Relaxed structures from a DFT study of interstitial Cu at the threading mixed (a+c) dislocation in GaN (P63mc)

They can include metastable forms and reference structures, such as a clean host or a free molecule. Learned potentials proposed many of the starting structures, and made any amorphous part.

The defect in the dipole's cell (CuGa336N336, charge -3), relaxed in r2SCAN:
673
Lattice="19.2073 -19.3712 2.4399 18.9034 19.3712 -3.2153 0 0 10.3674" pbc="T T T"
N 21.737 9.212 -1.754
N 17.044 11.965 -1.762
N 23.374 11.991 -1.76
N 20.227 11.975 -1.697
N 15.714 14.8 -1.612
N 18.849 14.758 -1.558
N 21.99 14.759 -1.579
Ga 28.05 7.443 -1.52
Ga 13.741 10.113 -1.451
Ga 26.466 10.158 -1.364
N 20.673 17.541 -1.362
Ga 15.321 7.276 -1.336
N 17.505 17.572 -1.335
Ga 26.621 4.709 -1.172
Ga 24.923 7.42 -1.212
Ga 16.934 10.102 -1.203
Ga 23.321 10.154 -1.159
Ga 15.435 12.925 -1.156
Ga 24.965 12.914 -1.157
Ga 18.562 7.343 -1.116
Ga 21.766 7.387 -1.082
Ga 20.143 10.127 -1.105
Ga 23.498 4.654 -0.976
Ga 18.634 12.893 -1.036
Ga 21.815 12.905 -1.037
Ga 20.327 4.613 -0.93
Ga 17.283 15.685 -0.854
Ga 20.434 15.674 -0.859
Ga 25.407 1.935 -0.789
Ga 19.11 1.83 -0.657
Ga 22.262 1.873 -0.696
Ga 35.336 0.961 -0.582
Ga 32.179 1.213 -0.645
Ga 19.114 18.452 -0.636
N 32.574 4.779 -0.369
N 7.081 4.641 -0.264
Ga 12.84 0.546 -0.127
Ga 34.161 3.756 -0.11
N 10.361 4.579 -0.091
N 8.853 7.382 -0.052
Ga 9.884 0.849 0.047
Ga 3.581 0.924 0.091
Ga 6.742 0.92 0.067
N 10.499 10.15 0.123
N 29.561 4.791 0.244
Ga 16.765 -3.796 0.296
Ga 5.448 3.702 0.285
N 12.129 7.31 0.259
Ga 8.659 3.676 0.351
N 13.745 4.396 0.445
N 27.99 7.468 0.42
Ga 7.207 6.475 0.463
N 13.765 10.13 0.513
Ga 11.931 3.588 0.58
N 15.348 7.26 0.634
N 26.422 10.182 0.58
N 12.202 -4.774 0.731
Ga 31.192 4.051 0.71
Ga 10.429 6.427 0.664
N 24.899 7.419 0.734
Ga 15.392 -6.59 0.826
N 31.87 -4.574 0.755
N 26.592 4.691 0.77
N 18.576 7.325 0.846
N 16.949 10.107 0.761
N 23.299 10.166 0.791
N 24.921 12.947 0.792
N 15.419 12.958 0.809
N 10.652 -7.44 0.89
Ga 31.477 -6.483 0.89
N 17.116 4.499 0.928
Ga 29.614 6.588 0.873
N 21.765 7.377 0.872
Ga 12.09 9.219 0.914
N 20.141 10.13 0.851
N 18.621 12.913 0.922
N 21.788 12.928 0.916
N 20.345 4.585 1.029
N 23.503 4.635 0.973
N 33.535 -1.706 1.116
N 28.622 1.999 1.063
Ga 13.679 6.299 1.058
Ga 28.031 9.264 1.06
N 17.277 15.733 1.097
N 20.41 15.712 1.093
Ga 13.841 -4.055 1.187
N 25.43 1.904 1.166
Ga 13.683 12.075 1.212
N 7.571 -7.39 1.251
Ga 12.282 -6.586 1.338
N 9.241 -4.669 1.283
N 30.293 -0.583 1.291
N 32.215 1.311 1.298
N 15.979 1.653 1.336
N 19.129 1.788 1.301
N 22.281 1.847 1.26
Ga 26.511 6.525 1.291
Ga 15.297 9.164 1.256
Ga 24.895 9.244 1.347
N 19.096 18.502 1.317
N 27.237 -0.789 1.392
N 35.361 1.024 1.376
Ga 28.199 3.824 1.354
Ga 16.959 6.395 1.425
Ga 10.702 -9.246 1.501
N 6.196 -4.609 1.527
N 29.034 -3.467 1.485
N 24.146 -0.902 1.502
Ga 23.374 6.483 1.504
Ga 18.53 9.195 1.45
Ga 21.735 9.223 1.478
Ga 16.964 11.975 1.453
Ga 20.192 11.971 1.531
Ga 23.368 11.987 1.474
Ga 33.372 -3.634 1.586
N 11.199 -1.984 1.569
N 21.013 -0.953 1.593
Ga 15.557 3.532 1.566
Ga 25.12 3.747 1.622
Ga 20.194 6.45 1.551
Ga 15.592 14.804 1.65
N 8.072 -1.847 1.707
N 14.737 -1.363 1.691
N 17.857 -1.046 1.69
Ga 18.788 3.657 1.724
Ga 21.979 3.704 1.728
Ga 18.8 14.743 1.674
Ga 21.962 14.745 1.654
Ga 9.18 -6.507 1.793
N 22.927 -3.701 1.843
N 26.05 -3.653 1.767
N 4.925 -1.827 1.802
Ga 35.161 -0.868 1.842
N 12.816 0.576 1.803
N 34.141 3.849 1.826
Ga 10.84 -3.822 1.86
Ga 32.105 -0.662 1.88
Ga 23.919 0.961 1.949
Ga 27.088 1.059 1.86
Ga 30.316 1.36 1.924
Ga 17.478 17.537 1.886
Ga 20.643 17.518 1.866
N 19.812 -3.743 1.969
Ga 28.887 -1.635 2.047
N 3.609 0.948 2.047
N 6.766 0.945 2.021
N 9.896 0.888 1.998
Ga 20.765 0.918 2.023
N 23.073 -14.724 2.141
N 21.589 -6.491 2.135
N 24.774 -6.466 2.078
Ga 17.635 0.842 2.076
Ga 33.823 1.987 2.139
N 19.903 -14.724 2.211
N 24.822 -11.972 2.25
N 23.251 -9.233 2.228
N 28.022 -6.416 2.184
Ga 30.674 -4.101 2.218
N 16.739 -3.878 2.231
Ga 7.791 -3.706 2.159
Ga 25.789 -1.778 2.194
Ga 14.638 0.588 2.239
N 5.474 3.724 2.243
N 21.624 -11.985 2.269
N 20.079 -9.254 2.34
N 26.471 -9.209 2.287
N 18.453 -6.54 2.346
Ga 4.674 -3.688 2.299
Ga 22.65 -1.833 2.286
N 8.687 3.706 2.314
N 16.78 -14.669 2.399
N 18.47 -11.977 2.435
Ga 19.508 -1.878 2.39
Ga 12.866 -1.386 2.403
Ga 9.71 -0.995 2.401
N 7.231 6.493 2.424
Ga 24.561 -4.584 2.539
Ga 27.711 -4.5 2.487
Ga 16.363 -2.032 2.513
Ga 3.374 -0.918 2.54
Ga 6.538 -0.923 2.483
N 11.955 3.605 2.533
N 31.08 3.792 2.525
Ga 19.618 -18.452 2.578
N 16.932 -9.261 2.612
Ga 21.43 -4.624 2.623
N 10.463 6.44 2.631
Ga 21.48 -15.684 2.75
Ga 11.556 1.714 2.725
Ga 8.388 1.83 2.746
Ga 5.22 1.858 2.742
N 15.338 -11.941 2.757
Ga 23.218 -7.371 2.786
Ga 26.433 -7.313 2.818
N 15.332 -6.562 2.764
N 31.348 -6.557 2.769
Ga 18.355 -4.686 2.826
Ga 2.051 1.848 2.773
N 29.55 6.542 2.81
Ga 18.337 -15.685 2.862
Ga 20.061 -12.924 2.949
Ga 23.222 -12.904 2.858
Ga 21.69 -10.155 2.921
Ga 24.868 -10.117 2.89
Ga 20.072 -7.415 2.918
Ga 32.682 4.684 2.875
N 12.125 9.206 2.89
Ga 28.071 -10.117 3.042
N 13.789 -9.244 3.011
N 13.719 -3.776 3.004
Ga 7.102 4.628 2.96
N 13.738 6.301 3.036
N 27.981 9.242 3.001
Ga 18.547 -10.172 3.111
Ga 10.361 4.551 3.122
Ga 16.935 -12.902 3.185
N 12.21 -11.9 3.198
Ga 16.96 -7.446 3.222
Ga 29.697 -7.308 3.177
N 26.455 6.49 3.234
Ga 8.852 7.406 3.168
N 15.347 9.151 3.225
N 13.802 12.032 3.191
N 12.218 -6.527 3.278
Ga 15.305 -4.726 3.32
N 28.101 3.748 3.29
N 24.869 9.231 3.293
Ga 10.5 10.257 3.336
Ga 15.414 -10.153 3.448
N 10.645 -9.209 3.442
N 16.991 6.373 3.39
N 18.557 9.185 3.411
N 21.734 9.213 3.43
N 17.026 11.976 3.418
N 23.372 11.991 3.423
N 33.409 -3.463 3.503
N 15.53 3.525 3.517
Ga 29.705 4.735 3.49
N 20.189 6.426 3.507
N 23.342 6.456 3.453
Ga 12.081 7.326 3.467
N 20.221 11.976 3.487
Ga 13.834 -12.817 3.6
N 25.053 3.704 3.567
N 15.701 14.832 3.601
N 18.85 14.761 3.63
N 21.99 14.759 3.606
Ga 13.84 -7.452 3.671
N 9.12 -6.464 3.736
N 18.756 3.624 3.684
N 21.931 3.665 3.681
Ga 13.77 4.436 3.675
Ga 28.051 7.441 3.664
Ga 13.714 10.16 3.707
N 10.743 -3.737 3.794
N 35.178 -0.786 3.792
N 32.125 -0.604 3.815
N 27.02 1.023 3.811
Ga 15.312 7.292 3.844
Ga 26.466 10.157 3.819
N 20.676 17.542 3.822
N 17.511 17.58 3.848
Ga 12.271 -10.119 3.871
N 23.852 0.915 3.903
N 30.268 1.307 3.859
Ga 12.355 -4.73 3.978
N 28.838 -1.658 3.986
N 17.586 0.797 4.026
N 20.708 0.869 3.975
Ga 26.621 4.707 4.011
Ga 24.923 7.419 3.972
Ga 16.924 10.113 3.979
Ga 23.32 10.154 4.025
Ga 24.964 12.914 4.027
Ga 15.416 12.955 4.013
Ga 10.719 -7.424 4.135
N 7.726 -3.655 4.104
N 25.728 -1.831 4.145
N 33.837 2.075 4.09
Ga 17.079 4.557 4.14
Ga 18.559 7.347 4.067
Ga 21.765 7.387 4.102
Ga 20.14 10.129 4.079
Ga 18.625 12.897 4.144
Ga 21.812 12.905 4.146
Cu 31.539 -3.882 4.248
N 4.629 -3.646 4.249
N 22.585 -1.886 4.238
N 14.6 0.555 4.172
Ga 23.499 4.653 4.207
N 19.447 -1.936 4.343
N 12.813 -1.319 4.338
Ga 28.578 2.055 4.293
Ga 20.326 4.614 4.253
Ga 17.278 15.695 4.323
Ga 20.434 15.675 4.325
N 27.701 -4.576 4.431
Ga 33.539 -1.742 4.355
N 6.486 -0.876 4.438
N 9.654 -0.944 4.359
Ga 25.411 1.929 4.394
N 19.645 -18.418 4.534
Ga 7.596 -7.393 4.493
Ga 9.271 -4.694 4.528
N 24.516 -4.63 4.488
N 16.356 -2.114 4.462
N 3.336 -0.874 4.493
Ga 30.295 -0.602 4.532
Ga 32.18 1.221 4.544
Ga 19.11 1.831 4.527
Ga 22.264 1.872 4.488
Ga 19.117 18.455 4.547
N 21.364 -4.672 4.571
Ga 27.26 -0.776 4.641
Ga 35.348 0.975 4.604
Ga 15.963 1.732 4.558
N 21.499 -15.66 4.703
N 23.18 -7.396 4.74
Ga 24.15 -0.881 4.737
N 11.495 1.793 4.681
N 2.016 1.893 4.727
N 5.183 1.898 4.696
N 8.352 1.875 4.703
N 18.347 -15.648 4.811
N 23.229 -12.892 4.812
N 24.867 -10.124 4.848
N 26.414 -7.349 4.782
N 18.266 -4.748 4.768
Ga 6.187 -4.625 4.765
Ga 11.148 -2.071 4.804
Ga 21.005 -0.919 4.823
N 32.571 4.778 4.814
N 20.053 -12.908 4.897
N 21.668 -10.158 4.872
N 20.015 -7.44 4.865
Ga 29.299 -3.494 4.914
Ga 8.041 -1.879 4.934
Ga 14.714 -1.278 4.929
Ga 17.846 -0.985 4.913
N 7.086 4.648 4.921
N 28.106 -10.105 5.009
Ga 26.109 -3.629 5.013
Ga 4.896 -1.849 5.031
N 16.909 -12.874 5.127
N 18.507 -10.172 5.056
N 29.733 -7.256 5.148
Ga 22.935 -3.675 5.074
Ga 12.84 0.547 5.056
Ga 34.162 3.76 5.075
N 10.362 4.584 5.093
N 8.865 7.403 5.135
N 16.885 -7.478 5.164
Ga 19.813 -3.706 5.203
Ga 9.884 0.85 5.231
Ga 18.09 -17.514 5.285
Ga 24.778 -6.423 5.304
N 15.179 -4.819 5.256
Ga 3.584 0.925 5.275
Ga 6.743 0.921 5.251
N 10.541 10.211 5.31
Ga 19.952 -14.761 5.445
Ga 23.107 -14.747 5.37
N 15.358 -10.164 5.388
Ga 21.599 -6.462 5.367
Ga 28.026 -6.353 5.412
N 29.564 4.792 5.427
N 12.131 7.32 5.443
N 13.774 -12.838 5.538
Ga 21.657 -11.992 5.502
Ga 24.837 -11.967 5.476
Ga 23.267 -9.212 5.458
Ga 26.471 -9.172 5.511
Ga 16.766 -3.796 5.48
Ga 5.452 3.705 5.468
Ga 8.661 3.678 5.535
Ga 16.852 -14.726 5.639
Ga 20.111 -9.244 5.577
N 13.763 -7.486 5.61
Ga 18.48 -6.512 5.586
N 13.743 4.4 5.627
Ga 7.215 6.485 5.646
N 27.991 7.468 5.603
Ga 18.523 -11.997 5.673
N 13.769 10.136 5.678
N 12.209 -10.141 5.809
Ga 11.931 3.589 5.764
Ga 10.433 6.433 5.848
N 15.346 7.265 5.815
N 26.422 10.183 5.763
Ga 16.983 -9.272 5.854
N 12.203 -4.774 5.914
Ga 31.193 4.044 5.897
N 24.898 7.421 5.917
N 16.951 10.11 5.945
Ga 15.407 -11.978 5.998
Ga 15.392 -6.59 6.009
N 31.804 -4.374 6.022
N 26.59 4.696 5.953
N 18.576 7.326 6.029
N 20.14 10.133 6.035
N 23.298 10.167 5.975
N 24.921 12.948 5.975
N 15.452 12.961 5.979
N 10.652 -7.441 6.074
N 17.114 4.501 6.11
Ga 29.615 6.589 6.056
N 21.764 7.379 6.055
Ga 12.099 9.224 6.1
N 18.627 12.917 6.104
N 21.789 12.93 6.099
Ga 31.475 -6.174 6.192
N 28.617 2.011 6.246
N 20.344 4.585 6.212
N 23.5 4.639 6.156
Ga 13.68 6.301 6.241
Ga 28.031 9.265 6.244
Ga 13.847 -9.277 6.255
N 33.556 -1.671 6.316
N 25.422 1.915 6.348
N 17.242 15.737 6.278
N 20.396 15.713 6.278
Ga 12.279 -11.943 6.441
N 7.571 -7.391 6.435
Ga 13.842 -4.056 6.37
N 22.279 1.849 6.443
Ga 15.304 9.162 6.436
Ga 13.77 12.023 6.377
Ga 12.282 -6.587 6.522
N 9.241 -4.669 6.467
N 30.286 -0.551 6.465
N 32.213 1.331 6.484
N 15.978 1.653 6.52
N 19.128 1.788 6.484
Ga 28.198 3.832 6.536
Ga 26.51 6.528 6.475
Ga 24.895 9.245 6.531
N 19.085 18.5 6.501
N 27.228 -0.76 6.576
N 35.368 1.036 6.564
Ga 16.96 6.396 6.608
Ga 18.532 9.194 6.634
Ga 16.983 11.975 6.639
Ga 10.702 -9.247 6.685
N 6.196 -4.61 6.711
N 24.143 -0.9 6.687
Ga 20.194 6.45 6.735
Ga 23.373 6.485 6.688
Ga 21.735 9.224 6.661
Ga 20.196 11.974 6.715
Ga 23.369 11.989 6.658
Ga 33.291 -3.586 6.758
N 28.988 -3.413 6.762
N 11.199 -1.985 6.753
N 21.011 -0.952 6.777
Ga 15.558 3.532 6.751
Ga 25.117 3.753 6.805
Ga 21.955 14.747 6.837
Ga 15.573 14.792 6.802
N 8.073 -1.848 6.89
N 14.737 -1.363 6.874
N 17.856 -1.046 6.874
Ga 18.787 3.658 6.908
Ga 21.978 3.705 6.911
Ga 18.782 14.746 6.854
Ga 9.18 -6.508 6.977
Ga 10.841 -3.823 7.044
N 22.916 -3.703 7.025
N 26.022 -3.657 6.954
N 4.927 -1.828 6.986
Ga 35.171 -0.854 7.026
Ga 32.094 -0.657 7.047
N 12.816 0.575 6.986
Ga 27.08 1.071 7.04
N 34.142 3.856 7.011
Ga 20.637 17.518 7.049
Ga 23.919 0.962 7.131
Ga 30.307 1.362 7.101
Ga 17.466 17.536 7.074
N 18.066 -17.449 7.239
N 19.808 -3.743 7.152
Ga 28.901 -1.641 7.223
N 3.611 0.948 7.23
N 6.767 0.945 7.205
N 9.896 0.887 7.182
Ga 20.764 0.918 7.206
N 23.075 -14.722 7.325
N 21.59 -6.493 7.32
N 24.777 -6.469 7.264
Ga 7.791 -3.706 7.343
Ga 17.634 0.842 7.26
Ga 33.824 1.994 7.32
N 19.906 -14.721 7.395
N 24.826 -11.968 7.434
N 23.254 -9.234 7.412
N 28.042 -6.423 7.383
N 16.737 -3.878 7.415
Ga 25.799 -1.782 7.366
Ga 14.638 0.588 7.423
N 5.475 3.724 7.426
N 21.626 -11.984 7.452
N 20.08 -9.254 7.524
N 26.478 -9.202 7.473
N 18.453 -6.541 7.53
Ga 4.674 -3.688 7.483
Ga 22.65 -1.834 7.467
N 8.688 3.705 7.497
N 16.782 -14.667 7.583
N 18.471 -11.977 7.618
Ga 27.759 -4.489 7.641
Ga 19.507 -1.878 7.573
Ga 12.866 -1.387 7.587
Ga 9.71 -0.996 7.584
N 7.231 6.492 7.606
Ga 24.552 -4.585 7.721
Ga 16.363 -2.032 7.697
Ga 3.375 -0.918 7.723
Ga 6.538 -0.923 7.666
N 11.956 3.603 7.717
N 31.079 3.8 7.714
Ga 19.622 -18.45 7.761
N 16.932 -9.261 7.796
Ga 21.424 -4.625 7.807
N 10.465 6.437 7.815
Ga 21.482 -15.682 7.933
N 15.337 -11.941 7.94
N 15.332 -6.562 7.948
Ga 11.557 1.713 7.908
Ga 8.388 1.829 7.93
Ga 5.221 1.858 7.925
Ga 18.341 -15.68 8.046
Ga 23.225 -12.902 8.041
Ga 23.22 -7.372 7.969
Ga 26.444 -7.306 8.002
Ga 18.352 -4.686 8.009
Ga 2.053 1.849 7.957
N 29.55 6.546 7.993
Ga 20.063 -12.922 8.132
Ga 21.692 -10.154 8.104
Ga 24.875 -10.114 8.073
Ga 20.072 -7.415 8.102
Ga 7.102 4.626 8.142
Ga 32.682 4.689 8.059
N 12.135 9.198 8.076
Ga 28.095 -10.085 8.217
N 13.789 -9.243 8.195
N 31.443 -6.329 8.173
N 13.718 -3.776 8.187
N 13.742 6.295 8.22
N 27.981 9.243 8.184
Ga 18.547 -10.172 8.295
Ga 29.74 -7.237 8.347
Ga 10.361 4.548 8.305
Ga 8.85 7.399 8.348
N 13.901 11.947 8.329
Ga 16.936 -12.9 8.369
N 12.21 -11.899 8.381
Ga 16.96 -7.447 8.406
N 26.454 6.492 8.418
N 15.365 9.126 8.406
N 12.218 -6.527 8.461
Ga 15.304 -4.726 8.504
N 28.1 3.753 8.473
N 24.87 9.232 8.477
Ga 10.488 10.22 8.524
Ga 15.414 -10.153 8.631
N 10.646 -9.209 8.626
N 16.998 6.365 8.573
N 23.343 6.457 8.637
N 18.564 9.18 8.594
N 33.256 -3.537 8.716
N 15.532 3.522 8.702
Ga 29.703 4.74 8.674
N 20.191 6.424 8.691
Ga 12.084 7.316 8.652
Ga 13.833 -12.818 8.783
N 25.052 3.708 8.751
Ga 13.84 -7.452 8.854
N 9.119 -6.463 8.92
N 18.758 3.622 8.867
N 21.931 3.665 8.865
Ga 13.771 4.431 8.859
N 10.742 -3.738 8.978
N 35.146 -0.815 8.979
N 32.098 -0.619 8.99
N 27.017 1.035 8.997
N 30.267 1.317 9.044
Ga 12.271 -10.118 9.054
Ga 31.455 -4.353 9.144
N 23.851 0.917 9.087
Ga 12.354 -4.729 9.161
N 28.822 -1.619 9.176
N 17.586 0.796 9.21
N 20.707 0.869 9.159
Ga 10.719 -7.423 9.319
N 7.724 -3.655 9.288
N 25.721 -1.826 9.325
N 33.833 2.069 9.272
Ga 17.082 4.553 9.326
N 4.624 -3.646 9.433
N 22.581 -1.886 9.421
N 14.6 0.554 9.356
N 19.446 -1.936 9.527
Ga 33.493 -1.765 9.534
N 12.812 -1.32 9.522
N 9.653 -0.945 9.543
Ga 28.576 2.064 9.476
N 27.66 -4.58 9.602
N 16.356 -2.115 9.646
N 6.484 -0.877 9.621
N 19.648 -18.415 9.718
Ga 7.596 -7.392 9.677
Ga 9.27 -4.694 9.711
N 24.502 -4.632 9.675
N 3.331 -0.875 9.677
Ga 30.281 -0.577 9.722
Ga 15.963 1.73 9.742
N 21.359 -4.673 9.756
Ga 27.24 -0.76 9.816
N 21.5 -15.66 9.887
N 23.18 -7.398 9.923
Ga 6.184 -4.624 9.948
Ga 29.246 -3.46 9.863
Ga 24.144 -0.879 9.916
N 11.495 1.792 9.865
N 2.012 1.891 9.911
N 5.18 1.896 9.88
N 8.351 1.873 9.886
N 18.349 -15.644 9.995
N 23.23 -12.892 9.995
N 24.868 -10.125 10.031
N 20.015 -7.44 10.049
N 26.415 -7.352 9.966
N 18.264 -4.748 9.952
Ga 11.148 -2.071 9.988
Ga 21.003 -0.918 10.006
N 20.054 -12.907 10.081
N 21.668 -10.158 10.055
Ga 8.04 -1.879 10.118
Ga 14.714 -1.278 10.113
Ga 17.845 -0.985 10.097
N 18.508 -10.172 10.239
N 28.107 -10.109 10.184
Ga 26.086 -3.626 10.175
Ga 4.893 -1.849 10.214
N 16.91 -12.872 10.31
N 16.885 -7.478 10.348
N 29.739 -7.283 10.32
Ga 22.926 -3.673 10.258
N 15.178 -4.818 10.44
Ga 19.81 -3.706 10.387
Ga 18.095 -17.509 10.47
Ga 24.775 -6.426 10.486
Ga 19.954 -14.759 10.63
Ga 23.108 -14.747 10.554
N 15.358 -10.163 10.572
Ga 23.266 -9.213 10.642
Ga 21.599 -6.463 10.55
Ga 28.017 -6.349 10.586
N 13.774 -12.834 10.722
Ga 21.658 -11.992 10.685
Ga 24.837 -11.968 10.659
Ga 26.47 -9.176 10.693
Ga 16.853 -14.723 10.823
Ga 20.111 -9.244 10.761
N 13.762 -7.486 10.794
Ga 18.48 -6.512 10.77
Ga 18.524 -11.996 10.857
N 12.209 -10.14 10.993
Ga 16.983 -9.272 11.038
Ga 15.407 -11.976 11.182
Ga 13.848 -9.277 11.439
Ga 12.279 -11.941 11.624
N 18.057 -17.458 12.424
